Relaxed structures from a DFT study of tBuOH adsorbed on bare Ru(0001)

They can include metastable forms and reference structures, such as a clean host or a free molecule. Learned potentials proposed many of the starting structures, and made any amorphous part.

A slab (C4H10ORu64), relaxed in r2SCAN+rVV10 with the first 32 atoms held:
79
Lattice="10.788 0 0 -5.394 9.3427 0 0 0 27" pbc="T T F"
Ru 0 1.557 5
Ru 2.697 1.557 5
Ru 5.394 1.557 5
Ru 8.091 1.557 5
Ru -1.349 3.893 5
Ru 1.349 3.893 5
Ru 4.045 3.893 5
Ru 6.743 3.893 5
Ru -2.697 6.229 5
Ru 0 6.229 5
Ru 2.697 6.229 5
Ru 5.394 6.229 5
Ru -4.045 8.564 5
Ru -1.349 8.564 5
Ru 1.349 8.564 5
Ru 4.045 8.564 5
Ru 1.349 0.779 7.126
Ru 4.045 0.779 7.126
Ru 6.743 0.779 7.126
Ru 9.44 0.779 7.126
Ru 0 3.114 7.126
Ru 2.697 3.114 7.126
Ru 5.394 3.114 7.126
Ru 8.091 3.114 7.126
Ru -1.349 5.45 7.126
Ru 1.349 5.45 7.126
Ru 4.045 5.45 7.126
Ru 6.743 5.45 7.126
Ru -2.697 7.786 7.126
Ru 0 7.786 7.126
Ru 2.697 7.786 7.126
Ru 5.394 7.786 7.126
Ru -1.338 3.886 9.249
Ru 1.359 3.888 9.243
Ru 4.053 3.886 9.249
Ru 6.754 3.885 9.243
Ru -2.688 6.225 9.246
Ru 0.009 6.225 9.245
Ru 2.705 6.225 9.246
Ru 5.403 6.226 9.25
Ru -1.339 8.56 9.239
Ru 1.358 8.558 9.246
Ru 4.055 8.559 9.241
Ru 0.01 1.553 9.251
Ru 2.703 1.554 9.253
Ru 5.402 1.55 9.25
Ru 8.099 1.552 9.252
Ru -4.037 8.562 9.251
Ru 1.355 0.781 11.339
Ru 4.071 0.778 11.291
Ru 6.743 0.772 11.297
Ru 9.42 0.775 11.298
Ru -0.005 3.137 11.294
Ru 2.723 3.135 11.291
Ru 5.398 3.108 11.296
Ru 8.093 3.115 11.294
Ru -1.344 5.452 11.297
Ru 1.354 5.45 11.295
Ru 4.047 5.451 11.299
Ru 6.749 5.453 11.297
Ru 5.393 7.749 11.29
Ru -2.682 7.755 11.286
Ru 0 7.785 11.3
Ru 2.703 7.78 11.297
O 1.486 0.596 13.569
H 9.571 1.036 13.666
H 0.272 2.99 13.732
H -3.827 8.975 13.652
H 4.596 8.863 14.502
C 10.042 0.609 14.567
C 0.773 2.606 14.633
H 1.812 2.939 14.612
C 0.684 1.097 14.698
H 9.444 0.939 15.419
H 0.269 3.049 15.494
C 1.347 0.552 15.955
H 2.386 0.878 16.009
H -4.074 8.802 15.963
H 0.819 0.906 16.842

A slab (C4H10ORu64), relaxed in r2SCAN+rVV10 with the first 32 atoms held:
79
Lattice="10.788 0 0 -5.394 9.3427 0 0 0 27" pbc="T T F"
Ru 0 1.557 5
Ru 2.697 1.557 5
Ru 5.394 1.557 5
Ru 8.091 1.557 5
Ru -1.349 3.893 5
Ru 1.349 3.893 5
Ru 4.045 3.893 5
Ru 6.743 3.893 5
Ru -2.697 6.229 5
Ru 0 6.229 5
Ru 2.697 6.229 5
Ru 5.394 6.229 5
Ru -4.045 8.564 5
Ru -1.349 8.564 5
Ru 1.349 8.564 5
Ru 4.045 8.564 5
Ru 1.349 0.779 7.126
Ru 4.045 0.779 7.126
Ru 6.743 0.779 7.126
Ru 9.44 0.779 7.126
Ru 0 3.114 7.126
Ru 2.697 3.114 7.126
Ru 5.394 3.114 7.126
Ru 8.091 3.114 7.126
Ru -1.349 5.45 7.126
Ru 1.349 5.45 7.126
Ru 4.045 5.45 7.126
Ru 6.743 5.45 7.126
Ru -2.697 7.786 7.126
Ru 0 7.786 7.126
Ru 2.697 7.786 7.126
Ru 5.394 7.786 7.126
Ru 5.401 1.552 9.249
Ru 8.101 1.551 9.247
Ru 1.358 3.888 9.241
Ru 6.749 3.888 9.242
Ru -2.688 6.226 9.249
Ru 0.011 6.223 9.247
Ru 2.705 6.224 9.244
Ru -1.34 8.559 9.243
Ru 1.359 8.558 9.246
Ru 4.056 8.558 9.239
Ru 0.013 1.551 9.252
Ru 2.706 1.552 9.252
Ru -1.336 3.887 9.251
Ru 4.055 3.888 9.252
Ru 5.402 6.225 9.251
Ru -4.035 8.562 9.253
Ru 1.358 0.772 11.34
Ru 4.076 0.774 11.295
Ru 6.751 0.774 11.297
Ru 9.414 0.779 11.285
Ru -0.02 3.132 11.289
Ru 2.715 3.136 11.299
Ru 5.403 3.113 11.295
Ru 8.1 3.107 11.297
Ru -1.339 5.449 11.299
Ru 1.35 5.447 11.297
Ru 6.745 5.449 11.296
Ru 4.049 5.452 11.297
Ru -2.685 7.755 11.29
Ru 0.006 7.78 11.296
Ru 2.705 7.787 11.3
Ru 5.39 7.762 11.292
O 1.134 0.745 13.57
H 3.818 0.64 13.716
H 0.257 1.152 13.658
H 2.832 2.889 13.688
H 1.313 3.248 14.541
C 3.243 0.371 14.614
C 2.239 2.671 14.59
H -2.366 8.645 14.573
C 1.969 1.182 14.701
H 2.824 3.019 15.444
H 3.879 0.579 15.476
C 1.178 0.85 15.958
H 0.237 1.405 15.98
H -4.436 9.125 15.996
H 1.75 1.123 16.845

A slab (C4H10ORu64), relaxed in r2SCAN+rVV10 with the first 32 atoms held:
79
Lattice="10.788 0 0 -5.394 9.3427 0 0 0 27" pbc="T T F"
Ru 0 1.557 5
Ru 2.697 1.557 5
Ru 5.394 1.557 5
Ru 8.091 1.557 5
Ru -1.349 3.893 5
Ru 1.349 3.893 5
Ru 4.045 3.893 5
Ru 6.743 3.893 5
Ru -2.697 6.229 5
Ru 0 6.229 5
Ru 2.697 6.229 5
Ru 5.394 6.229 5
Ru -4.045 8.564 5
Ru -1.349 8.564 5
Ru 1.349 8.564 5
Ru 4.045 8.564 5
Ru 1.349 0.779 7.126
Ru 4.045 0.779 7.126
Ru 6.743 0.779 7.126
Ru 9.44 0.779 7.126
Ru 0 3.114 7.126
Ru 2.697 3.114 7.126
Ru 5.394 3.114 7.126
Ru 8.091 3.114 7.126
Ru -1.349 5.45 7.126
Ru 1.349 5.45 7.126
Ru 4.045 5.45 7.126
Ru 6.743 5.45 7.126
Ru -2.697 7.786 7.126
Ru 0 7.786 7.126
Ru 2.697 7.786 7.126
Ru 5.394 7.786 7.126
Ru 8.1 1.551 9.247
Ru 1.358 3.887 9.241
Ru 6.749 3.888 9.243
Ru -2.688 6.226 9.249
Ru 0.01 6.224 9.247
Ru 2.705 6.224 9.244
Ru -1.34 8.559 9.243
Ru 1.358 8.558 9.246
Ru 4.056 8.558 9.239
Ru 0.013 1.551 9.252
Ru 2.706 1.553 9.251
Ru 5.401 1.551 9.25
Ru -1.336 3.887 9.25
Ru 4.054 3.887 9.251
Ru 5.403 6.225 9.25
Ru -4.035 8.562 9.252
Ru 1.357 0.772 11.339
Ru 4.074 0.775 11.297
Ru 6.753 0.774 11.297
Ru 9.415 0.779 11.285
Ru -0.018 3.131 11.29
Ru 2.715 3.138 11.297
Ru 5.402 3.114 11.296
Ru 8.1 3.107 11.297
Ru -1.339 5.449 11.299
Ru 1.351 5.446 11.297
Ru 4.049 5.45 11.298
Ru 6.745 5.449 11.296
Ru -2.686 7.753 11.289
Ru 0.007 7.78 11.295
Ru 2.705 7.787 11.3
Ru 5.39 7.762 11.292
O 1.157 0.702 13.568
H 3.857 0.806 13.673
H 0.263 1.062 13.679
H 2.686 2.96 13.755
H -2.218 8.7 14.45
C 3.312 0.435 14.555
C 1.984 1.144 14.703
C 2.143 2.653 14.66
H 1.175 3.159 14.665
H 3.943 0.635 15.422
H 2.723 3 15.518
H -4.283 8.952 15.944
C 1.249 0.691 15.956
H 0.268 1.17 16.023
H 1.817 0.964 16.846

A slab (C4H10ORu64), relaxed in rev-vdW-DF2 with the first 32 atoms held:
79
Lattice="10.8452 0 0 -5.4226 9.3922 0 0 0 27.1431" pbc="T T F"
Ru 0 1.565 5.026
Ru 2.711 1.565 5.026
Ru 5.423 1.565 5.026
Ru 8.134 1.565 5.026
Ru -1.356 3.914 5.026
Ru 1.356 3.914 5.026
Ru 4.066 3.914 5.026
Ru 6.779 3.914 5.026
Ru -2.711 6.262 5.026
Ru 0 6.262 5.026
Ru 2.711 6.262 5.026
Ru 5.423 6.262 5.026
Ru -4.066 8.609 5.026
Ru -1.356 8.609 5.026
Ru 1.356 8.609 5.026
Ru 4.066 8.609 5.026
Ru 1.356 0.783 7.164
Ru 4.066 0.783 7.164
Ru 6.779 0.783 7.164
Ru 9.49 0.783 7.164
Ru 0 3.131 7.164
Ru 2.711 3.131 7.164
Ru 5.423 3.131 7.164
Ru 8.134 3.131 7.164
Ru -1.356 5.479 7.164
Ru 1.356 5.479 7.164
Ru 4.066 5.479 7.164
Ru 6.779 5.479 7.164
Ru -2.711 7.827 7.164
Ru 0 7.827 7.164
Ru 2.711 7.827 7.164
Ru 5.423 7.827 7.164
Ru 0.005 1.562 9.302
Ru 2.716 1.561 9.293
Ru 5.431 1.56 9.297
Ru 8.141 1.562 9.298
Ru -1.347 3.91 9.293
Ru 1.361 3.909 9.296
Ru 4.075 3.908 9.29
Ru 6.786 3.909 9.298
Ru -2.704 6.258 9.293
Ru 0.005 6.259 9.292
Ru 2.718 6.261 9.299
Ru 5.43 6.259 9.292
Ru -4.061 8.608 9.289
Ru -1.348 8.604 9.295
Ru 1.363 8.607 9.289
Ru 4.074 8.608 9.3
Ru 6.753 0.78 11.349
Ru 5.441 7.802 11.349
Ru 1.381 0.774 11.351
Ru 4.068 0.779 11.359
Ru 9.492 0.79 11.402
Ru 2.716 3.127 11.355
Ru 5.423 3.127 11.355
Ru 8.125 3.149 11.357
Ru 0.021 3.153 11.355
Ru -1.35 5.479 11.358
Ru 1.354 5.478 11.358
Ru 4.072 5.48 11.357
Ru 6.781 5.485 11.358
Ru -2.715 7.827 11.361
Ru 0.007 7.827 11.359
Ru 2.707 7.801 11.353
O 9.385 0.516 13.634
H 8.523 3.06 13.777
H 4.583 9.158 13.754
H 0.148 2.701 13.952
H 7.377 1.92 14.555
C 8.351 2.417 14.664
C 9.474 1.407 14.818
H 0.807 1.334 14.887
C -0.005 2.078 14.851
H 8.319 3.083 15.539
H 0.079 2.73 15.733
H 8.277 0.004 15.961
C 9.25 0.508 16.031
H 4.618 9.137 16.104
H 9.274 1.105 16.954

A slab (C4H10ORu64), relaxed in vdW-DF2 with the first 32 atoms held:
79
Lattice="11.1785 0 0 -5.5893 9.6809 0 0 0 27.9774" pbc="T T F"
Ru 0 1.613 5.181
Ru 2.795 1.613 5.181
Ru 5.589 1.613 5.181
Ru 8.384 1.613 5.181
Ru -1.398 4.034 5.181
Ru 1.398 4.034 5.181
Ru 4.191 4.034 5.181
Ru 6.987 4.034 5.181
Ru -2.795 6.455 5.181
Ru 0 6.455 5.181
Ru 2.795 6.455 5.181
Ru 5.589 6.455 5.181
Ru -4.191 8.874 5.181
Ru -1.398 8.874 5.181
Ru 1.398 8.874 5.181
Ru 4.191 8.874 5.181
Ru 1.398 0.807 7.384
Ru 4.191 0.807 7.384
Ru 6.987 0.807 7.384
Ru 9.782 0.807 7.384
Ru 0 3.227 7.384
Ru 2.795 3.227 7.384
Ru 5.589 3.227 7.384
Ru 8.384 3.227 7.384
Ru -1.398 5.647 7.384
Ru 1.398 5.647 7.384
Ru 4.191 5.647 7.384
Ru 6.987 5.647 7.384
Ru -2.795 8.068 7.384
Ru 0 8.068 7.384
Ru 2.795 8.068 7.384
Ru 5.589 8.068 7.384
Ru 0.002 1.61 9.592
Ru 2.799 1.609 9.578
Ru 5.597 1.609 9.582
Ru 8.392 1.609 9.587
Ru -1.391 4.03 9.576
Ru 1.403 4.029 9.582
Ru 4.198 4.029 9.575
Ru 6.994 4.029 9.581
Ru -2.787 6.451 9.579
Ru 0.005 6.452 9.577
Ru 2.801 6.453 9.585
Ru 5.595 6.452 9.576
Ru -4.187 8.872 9.574
Ru -1.39 8.869 9.58
Ru 1.405 8.871 9.575
Ru 4.199 8.875 9.588
Ru 1.425 0.8 11.697
Ru 4.193 0.802 11.706
Ru 6.959 0.806 11.695
Ru 2.797 3.223 11.702
Ru 5.592 3.224 11.701
Ru 8.374 3.248 11.699
Ru 0.018 3.251 11.701
Ru -1.394 5.643 11.706
Ru 1.396 5.646 11.705
Ru 4.196 5.649 11.703
Ru 6.99 5.651 11.705
Ru 2.789 8.038 11.7
Ru 5.61 8.039 11.694
Ru -2.799 8.069 11.707
Ru 0.008 8.069 11.706
Ru 9.784 0.816 11.758
O 9.727 0.483 14.125
H 4.793 9.447 14.219
H 8.607 2.914 14.452
H -0.038 2.794 14.579
H 7.614 1.645 15.194
C 8.53 2.23 15.303
C 9.756 1.318 15.386
H 0.757 1.452 15.416
C -0.111 2.116 15.433
H 8.457 2.833 16.211
H -0.069 2.714 16.347
H 3.139 9.421 16.475
C 9.645 0.327 16.557
H 4.91 9.326 16.573
H 9.63 0.869 17.506
